Relaxed crystal structures

Ti2V4O13 (C2/m), relaxed in r2SCAN:
{"group": "C2/m", "cell": {"a": 12.001, "b": 3.694, "c": 10.231, "beta": 100.8}, "sites": [["Ti", "4i", 0.3514, 0, -0.0037], ["V", "4i", 0.4134, 0, 0.363], ["V", "4i", 0.7123, 0, 0.3667], ["O", "4i", 0.1806, 0, 0.0014], ["O", "4i", 0.8792, 0, 0.3876], ["O", "4i", 0.2516, 0, 0.4092], ["O", "2b", 0.5, 0, 0], ["O", "4i", 0.3868, 0, 0.2003], ["O", "4i", 0.6776, 0, 0.2034], ["O", "4i", 0.5616, 0, 0.408]]}

Cu5V12O30 (C2/m), relaxed in r2SCAN:
{"group": "C2/m", "cell": {"a": 11.656, "b": 10.922, "c": 8.911, "beta": 110.23}, "sites": [["Cu", "2a", 0, 0, 0], ["Cu", "4g", 0, 0.3224, 0], ["Cu", "4i", 0.2798, 0, -0.0141], ["V", "4i", 0.5205, 0, 0.3334], ["V", "8j", 0.5213, 0.3318, 0.3269], ["V", "4i", 0.2203, 0, 0.3242], ["V", "8j", 0.225, 0.3367, 0.33], ["O", "4i", 0.0605, 0, 0.3511], ["O", "8j", 0.0653, 0.3355, 0.3606], ["O", "4i", 0.7128, 0, 0.3944], ["O", "8j", 0.704, 0.3308, 0.3732], ["O", "4i", 0.4611, 0, 0.1344], ["O", "8j", 0.4664, 0.3286, 0.1303], ["O", "4i", 0.1824, 0, 0.1226], ["O", "8j", 0.1778, 0.3548, 0.1318], ["O", "4i", 0.3909, 0, 0.3853], ["O", "8j", 0.3914, 0.3328, 0.388]]}

Li5V12O30 (C2/m), relaxed in r2SCAN:
{"group": "C2/m", "cell": {"a": 11.562, "b": 10.914, "c": 9.035, "beta": 109.18}, "sites": [["Li", "2a", 0, 0, 0], ["Li", "4g", 0, 0.3012, 0], ["Li", "4i", 0.2932, 0, -0.0099], ["V", "4i", 0.5213, 0, 0.3282], ["V", "8j", 0.5223, 0.3335, 0.3254], ["V", "4i", 0.2252, 0, 0.3224], ["V", "8j", 0.2249, 0.3352, 0.3231], ["O", "4i", 0.0675, 0, 0.3603], ["O", "8j", 0.0653, 0.3333, 0.3592], ["O", "4i", 0.7078, 0, 0.3823], ["O", "8j", 0.7064, 0.3318, 0.3704], ["O", "4i", 0.4604, 0, 0.1384], ["O", "8j", 0.467, 0.3359, 0.1357], ["O", "4i", 0.1901, 0, 0.1326], ["O", "8j", 0.1838, 0.3474, 0.1336], ["O", "4i", 0.3926, 0, 0.3916], ["O", "8j", 0.3914, 0.334, 0.3879]]}

Ta2V4O13 (C2/m), relaxed in r2SCAN:
{"group": "C2/m", "cell": {"a": 12.713, "b": 3.808, "c": 10.011, "beta": 100.49}, "sites": [["Ta", "4i", 0.3544, 0, 0.0068], ["V", "4i", 0.4196, 0, 0.38], ["V", "4i", 0.7305, 0, 0.3726], ["O", "4i", 0.1854, 0, 0.0069], ["O", "4i", 0.8777, 0, 0.3802], ["O", "4i", 0.2607, 0, 0.4177], ["O", "2b", 0.5, 0, 0], ["O", "4i", 0.3816, 0, 0.1931], ["O", "4i", 0.6787, 0, 0.2037], ["O", "4i", 0.5565, 0, 0.4097]]}

Li5V12O30 (Amm2), relaxed in r2SCAN:
{"group": "Amm2", "cell": {"a": 11.236, "b": 10.749, "c": 9.897}, "sites": [["Li", "4d", 0, 0.3302, 0.895], ["Li", "2b", 0.5, 0, 0.0921], ["Li", "4e", 0.5, 0.3332, 0.0943], ["V", "4c", 0.1491, 0, 0.2012], ["V", "8f", 0.1476, 0.3338, 0.1979], ["V", "4c", 0.3516, 0, 0.7875], ["V", "8f", 0.3519, 0.3333, 0.7893], ["O", "4c", 0.128, 0, 0.0448], ["O", "8f", 0.1248, 0.3343, 0.0388], ["O", "4c", 0.3757, 0, 0.9465], ["O", "8f", 0.3766, 0.3331, 0.948], ["O", "4c", 0.3228, 0, 0.234], ["O", "8f", 0.3218, 0.3326, 0.2337], ["O", "4c", 0.1803, 0, 0.7476], ["O", "8f", 0.1779, 0.3337, 0.7535], ["O", "2a", 0, 0, 0.2797], ["O", "4d", 0, 0.3273, 0.27], ["O", "2b", 0.5, 0, 0.7087], ["O", "4e", 0.5, 0.3332, 0.7106]]}

Li5V12O30 (P2/m), relaxed in r2SCAN:
{"group": "P2/m", "cell": {"a": 15.265, "b": 3.607, "c": 10.215, "beta": 109.54}, "sites": [["Li", "2m", 0.5763, 0, 0.3071], ["Li", "2n", 0.0634, 0.5, 0.3273], ["Li", "1h", 0.5, 0.5, 0.5], ["V", "2m", 0.3391, 0, 0.1148], ["V", "2n", 0.8356, 0.5, 0.1005], ["V", "2m", 0.1173, 0, 0.1118], ["V", "2n", 0.6186, 0.5, 0.1035], ["V", "2m", 0.2927, 0, 0.4188], ["V", "2n", 0.7824, 0.5, 0.4027], ["O", "1a", 0, 0, 0], ["O", "1e", 0.5, 0.5, 0], ["O", "2m", 0.8129, 0, 0.0411], ["O", "2n", 0.3195, 0.5, 0.0557], ["O", "2m", 0.6324, 0, 0.0681], ["O", "2n", 0.1353, 0.5, 0.0793], ["O", "2m", 0.4428, 0, 0.2254], ["O", "2n", 0.9381, 0.5, 0.2111], ["O", "2m", 0.2709, 0, 0.2293], ["O", "2n", 0.7649, 0.5, 0.2151], ["O", "2m", 0.1093, 0, 0.2688], ["O", "2n", 0.6098, 0.5, 0.2616], ["O", "2m", 0.7447, 0, 0.4141], ["O", "2n", 0.2573, 0.5, 0.4297], ["O", "2m", 0.4072, 0, 0.4905], ["O", "2n", 0.8926, 0.5, 0.473]]}
